Relaxed structures from a DFT study of an O vacancy near the interface of amorphous Al2O3 on amorphous InGaZn4O7

They can include metastable forms and reference structures, such as a clean host or a free molecule. Learned potentials proposed many of the starting structures, and made any amorphous part.

A reaction's end (Al52Ga11H2In11O154Zn44, charge +2), relaxed in HSE06:
274
Lattice="11 0 0 0 11 0 0 0 25.5228" pbc="T T T"
Al 3.628 1.358 0.029
Zn 3.374 4.407 0.039
Zn 0.554 1.316 0.213
H 5.542 5.308 0.208
O 8.61 7.753 0.242
Al 10.718 4.577 0.327
Zn 5.082 8.547 0.29
Zn 2.225 7.029 0.419
Ga 6.62 0.45 0.517
Zn 10.588 7.949 0.456
O 6.928 9.649 0.587
O 3.23 8.84 0.747
In 7.815 5.791 0.893
O 5.951 6.889 1.097
O 2.971 5.613 1.441
Zn 8.629 2.213 1.465
O 4.045 1.938 1.664
O 10.448 1.549 1.85
O 6.882 1.308 2.127
O 7.773 3.931 2.112
O 10.834 4.498 2.117
O 0.893 7.627 2.113
In 7.849 8.51 2.125
Zn 4.491 6.466 2.382
In 5.759 3.117 2.492
Zn 1.34 5.714 2.607
Zn 2.451 8.943 2.626
O 8.553 6.59 2.685
O 9.605 9.378 2.943
O 1.763 10.725 2.907
Zn 10.832 10.904 2.86
Ga 3.104 0.999 3.034
Zn 0.356 2.799 3.163
O 4.887 4.836 3.352
Zn 10.576 7.755 3.649
O 3.862 7.887 3.59
O 6.994 9.555 3.637
In 8.97 4.792 3.738
O 4.434 0.043 3.824
O 2.222 2.491 3.752
Zn 6.357 0.57 3.912
O 5.651 2.471 4.464
O 1.965 5.493 4.462
Zn 5.346 8.88 4.485
Ga 8.702 10.01 4.608
O 10.255 3.369 4.716
O 10.319 0.157 4.806
In 3.371 3.887 4.754
Zn 5.774 5.696 4.896
O 0.965 8.384 4.931
O 10.017 6.262 5.009
Zn 2.651 7.343 5.093
O 7.606 5.013 5.34
O 7.723 0.385 5.387
Zn 0.949 10.295 5.457
O 6.37 7.361 5.581
Zn 4.297 0.474 5.727
O 9.007 8.57 5.684
In 0.413 4.829 5.779
Ga 8.144 6.867 5.929
Zn 9.462 1.541 5.973
O 4.67 4.62 6.121
O 2.457 0.238 6.23
O 5.125 9.748 6.188
In 6.484 3.201 6.263
O 1.881 3.595 6.662
In 10.745 7.9 6.691
O 3.294 7.746 6.857
Zn 6.66 10.809 6.952
O 5.405 1.436 7.052
Zn 1.588 1.665 7.098
O 8.224 2.431 7.184
Zn 5.4 8.177 7.299
O 0.741 9.521 7.445
O 0.61 6.138 7.451
Zn 2.832 9.592 7.471
O 10.753 1.489 7.599
O 8.829 6.972 7.72
Zn 4.718 5.112 8.014
O 6.275 4.027 8.237
Zn 2.389 6.795 8.247
O 6.777 9.582 8.438
Ga 2.004 3.855 8.545
Zn 4.272 1.192 8.611
Zn 9.746 2.862 8.58
O 5.635 6.747 8.554
Zn 0.064 10.856 8.676
O 2.595 2.142 8.907
Zn 7.038 2.365 8.86
Zn 7.315 5.618 8.913
O 3.873 10.308 8.943
Zn 10.27 5.719 8.997
O 3.142 5.14 9.135
In 8.369 8.523 9.217
O 8.811 4.473 9.349
O 0.422 4.008 9.423
O 9.537 10.154 9.702
O 2.329 7.791 9.83
O 5.719 1.396 9.96
O 8.605 2.052 10.102
Zn 5.716 10.232 10.1
O 10.445 7.164 10.261
O 1.197 10.986 10.266
O 7.554 7.074 10.432
Zn 5.545 7.279 10.419
In 2.866 9.625 10.713
Ga 8.592 0.381 10.844
In 2.163 1.706 11.001
Ga 8.445 3.683 11.134
Ga 1.089 7.291 11.058
O 4.771 8.842 11.247
O 6.621 3.904 11.345
Zn 3.477 5.112 11.264
O 7.226 10.331 11.328
Ga 5.421 2.48 11.405
Zn 0.431 4.403 11.404
Zn 10.815 10.007 11.432
O 3.72 3.191 11.513
O 3.499 0.328 11.823
O 9.624 4.944 11.844
Zn 8.997 6.955 11.76
O 1.712 5.795 12.036
O 4.954 6.147 11.954
O 1.215 8.828 12.053
O 9.796 0.435 12.206
O 0.738 2.661 12.167
O 9.424 8.656 12.654
Zn 6.477 5.3 12.779
O 8.458 2.643 12.888
Zn 4.734 7.85 12.988
Zn 7.766 9.585 13.025
O 5.641 1.631 13.129
Ga 10.191 1.996 13.15
Al 4.128 0.546 13.424
O 8.006 6.238 13.607
Zn 0.032 8.586 13.701
Zn 9.672 5.287 13.801
O 3.007 7.549 13.878
Al 2.003 6.092 14.03
Ga 7.111 2.428 14.112
Zn 4.301 3.277 14.061
O 6.352 8.329 14.091
Zn 1.573 2.687 14.157
O 2.71 4.447 14.223
O 0.22 6.669 14.226
O 3.202 1.675 14.294
O 6.175 4.07 14.331
O 4.229 9.991 14.327
O 0.203 1.252 14.437
O 10.514 3.72 14.386
O 7.214 10.651 14.59
Al 2.857 8.935 14.938
O 1.237 9.635 14.859
Al 7.573 7.318 14.962
Al 5.797 9.764 15.221
Al 0.355 0.003 15.572
O 7.784 1.894 15.762
O 9.043 7.818 15.842
Al 8.119 0.189 15.968
Al 5.875 4.779 16.044
O 4.339 5.711 15.983
O 1.82 6.042 15.989
Al 0.166 6.716 16.05
O 9.7 10.422 15.963
Al 10.735 3.772 16.101
Al 2.953 4.455 16.125
O 4.57 3.265 16.155
O 6.832 6.367 16.226
O 1.475 3.277 16.252
O 5.314 0.175 16.532
O 10.081 5.417 16.569
O 3.176 8.423 16.586
O 6.372 8.91 16.666
O 7.359 4.151 16.984
Al 9.71 8.964 16.968
O 0.873 0.544 17.083
Al 4.811 1.792 17.085
O 0.307 8.192 17.07
O 9.828 2.867 17.236
Al 3.473 6.527 17.356
Al 1.586 2.014 17.511
Al 7.933 2.532 17.516
Al 8.505 5.385 17.501
O 7.715 0.029 17.715
Al 6.408 7.47 17.761
Al 1.896 8.659 17.801
O 3.253 1.536 17.914
O 3.049 4.762 17.9
Al 6.061 10.258 17.929
O 6.131 2.328 18.204
O 4.992 6.596 18.395
O 7.752 6.604 18.561
O 2.392 7.214 18.615
O 9.442 9.427 18.67
O 2.171 10.026 18.837
O 1.064 2.959 18.91
O 5.971 8.845 19.028
O 8.762 1.905 19.086
Al 10.162 3.079 19.076
O 9.145 4.582 19.07
Al 8.906 0.143 19.216
Al 3.273 0.344 19.214
O 5.027 0.102 19.307
Al 2.463 4.195 19.416
Al 5.69 3.129 19.689
O 3.888 3.14 20.038
Al 5.16 5.979 20.025
O 6.409 4.723 20.059
O 1.127 5.294 20.075
Al 8.16 5.617 20.117
Al 9.949 8.501 20.068
O 0.676 8.401 20.172
O 10.626 0.228 20.277
Al 1.997 6.973 20.312
Al 1.142 10.133 20.404
O 9.284 6.988 20.48
Al 4.973 8.727 20.472
O 3.556 5.631 20.621
O 7.73 10.839 20.553
O 2.4 0.432 20.768
Al 6.069 0.371 20.802
O 10.503 3.015 20.934
O 3.277 8.376 20.966
O 5.822 2.082 21.11
O 5.823 7.249 21.113
Al 0.575 4.321 21.393
O 5.295 10.003 21.636
Al 10.72 1.415 21.657
O 9.427 9.154 21.668
Al 4.136 2.634 21.765
O 2.201 3.72 22.013
O 8.378 5.491 22.022
O 1.832 6.655 22.132
Al 9.014 7.253 22.204
Al 8.375 10.521 22.215
Al 3.258 5.353 22.448
O 0.911 10.068 22.354
Al 2.315 0.312 22.556
O 9.231 1.127 22.565
O 3.916 1.159 22.746
O 4.67 4.092 22.693
Al 2.943 8.088 22.727
O 1.045 1.615 22.927
Al 5.889 7.396 22.904
O 6.815 0.356 22.986
O 10.821 4.771 22.959
O 4.214 6.848 23.156
O 7.622 7.713 23.162
Al 9.031 4.536 23.302
O 10.431 7.476 23.271
Al 5.047 10.627 23.34
O 7.566 3.386 23.393
Al 10.582 9.297 23.356
O 3.239 9.857 23.465
Al 7.88 1.651 23.572
Al 1.64 3.241 23.736
Al 6.066 4.314 23.683
Al 0.834 6.364 23.654
H 6.496 5.86 23.764
O 8.899 9.906 23.889
O 2.258 5.084 24.035
O 5.76 8.911 24.015
O 1.939 7.867 24.226
Al 7.688 8.831 24.576
O 3.057 2.753 24.73
Al 2.126 9.588 24.984
O 5.052 0.436 25.06
O 0.427 3.156 25.11
O 9.078 4.754 25.102
O 0.295 9.562 25.056
O 7.971 1.466 25.295
O 0.353 6.154 25.426
O 2.191 0.337 25.492
O 5.506 4.364 25.451

A reaction's end (Al52Ga11H2In11O154Zn44, charge +2), relaxed in HSE06:
274
Lattice="11 0 0 0 11 0 0 0 25.5228" pbc="T T T"
O 2.252 0.526 0.08
O 8.508 7.736 0.126
Al 3.673 1.555 0.209
Al 10.865 4.576 0.433
Zn 2.281 7.09 0.411
Zn 10.521 7.917 0.419
Zn 5.098 8.756 0.535
Ga 6.668 0.57 0.573
O 7.048 9.804 0.696
In 7.648 5.744 0.798
O 3.198 8.99 0.833
Zn 8.677 2.367 1.371
O 3.16 5.686 1.37
O 6.081 7.267 1.517
O 10.478 1.595 1.695
O 4.089 2 1.853
O 0.948 7.596 2.056
O 6.958 1.372 2.195
O 7.722 3.95 2.174
O 0.037 4.488 2.18
In 7.822 8.424 2.151
Zn 4.555 6.526 2.475
O 8.751 6.527 2.503
Zn 1.551 5.693 2.579
In 5.795 3.102 2.679
Zn 2.408 8.933 2.692
Zn 10.77 10.945 2.726
O 9.624 9.34 2.921
Ga 3.11 0.974 3.129
Zn 0.398 2.762 3.136
O 1.723 10.722 3.065
O 4.908 4.852 3.417
Zn 10.609 7.699 3.542
In 8.99 4.822 3.704
O 3.85 7.921 3.653
O 7.052 9.512 3.703
O 2.216 2.451 3.849
O 4.493 10.98 3.8
Zn 6.425 0.458 3.861
O 2.018 5.482 4.474
Zn 5.333 8.922 4.503
O 5.472 2.428 4.615
Ga 8.764 9.995 4.61
O 10.341 0.181 4.729
O 10.263 3.386 4.684
In 3.406 3.853 4.809
O 1.009 8.386 4.834
Zn 5.774 5.745 4.955
O 10.006 6.306 5.005
Zn 2.676 7.311 5.115
Zn 1.083 10.357 5.223
O 7.612 5.015 5.315
O 7.751 0.385 5.375
O 6.424 7.394 5.611
Zn 4.43 0.603 5.699
In 0.423 4.839 5.739
O 9.034 8.623 5.8
Zn 9.486 1.554 5.915
Ga 8.196 6.878 5.951
O 2.556 0.306 6.136
O 4.688 4.651 6.17
O 5.089 9.781 6.222
In 6.515 3.245 6.286
In 10.851 7.962 6.601
O 1.887 3.599 6.655
O 3.338 7.723 6.858
Zn 6.709 10.774 6.934
Zn 1.591 1.653 7.018
O 8.267 2.46 7.142
O 5.524 1.433 7.152
Zn 5.443 8.171 7.301
Zn 2.957 9.634 7.335
O 0.622 6.171 7.405
O 0.866 9.561 7.352
O 10.776 1.479 7.562
O 8.798 6.887 7.75
Zn 4.736 5.099 8.058
Zn 2.41 6.789 8.23
O 6.295 4.008 8.274
O 6.801 9.539 8.414
Zn 9.746 2.849 8.531
Ga 2.015 3.826 8.527
Zn 4.276 1.161 8.609
O 5.649 6.734 8.561
Zn 0.111 10.825 8.596
Zn 7.012 2.287 8.807
O 2.611 2.119 8.904
Zn 7.353 5.608 8.878
Zn 10.274 5.71 8.938
O 3.899 10.277 8.927
O 3.142 5.108 9.148
In 8.389 8.475 9.19
O 8.832 4.442 9.344
O 0.431 3.998 9.392
O 9.582 10.104 9.638
O 2.354 7.726 9.844
O 5.718 1.339 9.977
O 8.599 2.002 10.047
Zn 5.722 10.187 10.062
O 1.214 10.947 10.219
O 10.454 7.11 10.261
O 7.569 7.044 10.432
Zn 5.572 7.248 10.418
In 2.875 9.58 10.662
Ga 8.612 0.326 10.761
In 2.168 1.66 10.977
Ga 1.097 7.233 11.047
Ga 8.439 3.628 11.084
Zn 3.484 5.067 11.226
O 4.778 8.81 11.24
O 6.624 3.842 11.346
O 7.259 10.264 11.259
Ga 5.432 2.421 11.407
Zn 0.431 4.34 11.363
Zn 10.849 9.974 11.363
O 3.734 3.144 11.575
Zn 9.008 6.888 11.739
O 3.461 0.266 11.831
O 9.628 4.86 11.827
O 4.958 6.092 11.939
O 1.714 5.733 12.023
O 1.211 8.784 12.027
O 0.729 2.591 12.15
O 9.786 0.356 12.155
O 9.406 8.57 12.682
Zn 6.474 5.23 12.761
O 8.429 2.55 12.866
Zn 4.719 7.792 12.947
Zn 7.806 9.583 12.966
O 5.617 1.552 13.131
Ga 10.164 1.913 13.112
Al 4.098 0.488 13.422
O 8.013 6.146 13.578
Zn 0.043 8.526 13.652
Zn 9.685 5.191 13.76
O 3.007 7.486 13.861
Zn 4.254 3.22 13.971
Al 1.986 6.032 13.982
O 6.372 8.271 14.038
Ga 7.091 2.344 14.1
Zn 1.532 2.589 14.131
O 2.672 4.38 14.201
O 0.206 6.595 14.17
O 3.176 1.609 14.309
O 6.141 3.987 14.313
O 4.236 9.934 14.338
O 0.145 1.139 14.414
O 10.483 3.601 14.36
O 7.235 10.635 14.554
O 1.233 9.539 14.85
Al 7.61 7.265 14.888
Al 2.859 8.861 14.933
Al 5.843 9.69 15.126
Al 0.331 10.893 15.549
O 7.748 1.842 15.778
O 9.084 7.686 15.831
O 4.319 5.658 15.933
Al 8.138 0.144 15.96
Al 5.82 4.683 16.009
O 1.787 5.995 15.956
Al 0.112 6.661 15.986
O 9.682 10.314 16.011
Al 10.689 3.656 16.074
Al 2.91 4.404 16.07
O 1.442 3.201 16.22
O 4.529 3.209 16.154
O 6.878 6.271 16.16
O 10.044 5.315 16.472
O 5.282 0.144 16.582
O 3.166 8.344 16.585
O 6.516 8.889 16.559
O 0.907 0.455 17.026
O 7.283 4.075 17.011
Al 9.667 8.849 17.016
Al 4.774 1.765 17.113
O 0.279 8.103 17.068
O 9.789 2.769 17.238
Al 8.417 5.401 17.262
Al 3.449 6.469 17.313
Al 1.572 1.93 17.461
Al 7.909 2.454 17.553
O 7.726 0.028 17.727
Al 6.367 7.453 17.651
O 2.999 4.712 17.849
Al 1.86 8.573 17.789
Al 6.112 10.224 17.849
O 3.236 1.506 17.997
O 6.065 2.277 18.282
O 5.024 6.483 18.295
O 7.826 6.683 18.405
O 2.399 7.141 18.613
O 9.303 9.245 18.731
O 1.019 2.889 18.843
O 5.796 8.816 18.821
O 2.079 9.959 18.816
O 9.119 4.559 18.98
O 8.756 1.84 19.149
Al 10.133 3.036 19.084
Al 8.873 0.047 19.295
Al 3.145 0.289 19.275
Al 2.366 4.076 19.3
O 4.853 10.901 19.61
Al 5.631 3.198 19.712
Al 8.054 5.631 19.818
Al 5.138 6.152 20.017
O 3.84 3.297 20.094
O 6.409 4.841 20.074
O 0.53 8.185 20.084
Al 9.796 8.273 20.141
O 1.216 5.139 20.195
O 10.576 0.061 20.297
Al 1.969 6.908 20.311
Al 4.78 9.009 20.276
Al 1.13 9.904 20.428
O 7.598 10.738 20.569
O 3.578 5.855 20.702
O 2.232 0.406 20.78
O 8.985 6.78 20.775
O 10.583 2.935 20.948
O 3.079 8.632 20.86
Al 6.014 0.421 21.047
O 5.712 7.52 20.952
O 5.771 2.18 21.134
Al 0.68 4.169 21.543
Al 10.666 1.298 21.629
O 9.41 9.069 21.688
O 5.255 9.876 21.833
Al 4.104 2.863 21.869
O 1.782 6.792 22.141
Al 8.315 10.4 22.214
O 2.26 3.539 22.26
O 1.054 9.654 22.315
O 9.14 1.021 22.443
Al 2.299 0.374 22.55
Al 3.458 5.775 22.493
Al 8.784 7.292 22.474
O 4.881 4.424 22.644
Al 5.658 8.238 22.631
Al 2.616 8.433 22.646
O 3.899 1.271 22.716
O 6.709 0.44 22.92
O 10.809 4.891 22.928
O 0.821 1.234 23.022
O 7.973 5.727 23.032
O 4.166 7.353 23.017
O 7.376 8.177 23.013
O 7.807 3.355 23.204
Al 6.515 4.615 23.387
O 10.31 7.513 23.419
Al 10.585 9.317 23.416
Al 7.897 1.644 23.505
Al 4.954 10.815 23.524
Al 9.164 4.527 23.559
O 3.169 10.064 23.559
Al 0.819 6.489 23.66
O 8.9 9.968 23.913
Al 2.064 3.631 24.043
O 2.531 5.356 24.035
O 5.68 9.226 24.242
O 1.869 8.002 24.28
H 4.416 7.043 24.698
Al 7.605 8.99 24.652
O 3.471 3.051 24.893
O 0.702 3.282 25.095
O 6.115 4.896 25.092
O 0.28 9.727 25.1
Al 2.121 9.747 25.104
O 5.075 0.655 25.16
O 7.972 1.544 25.24
O 9.21 4.516 25.331
Zn 0.485 1.316 25.396
O 0.398 6.149 25.402
H 4.681 6.84 25.391
Zn 4.163 4.782 25.459
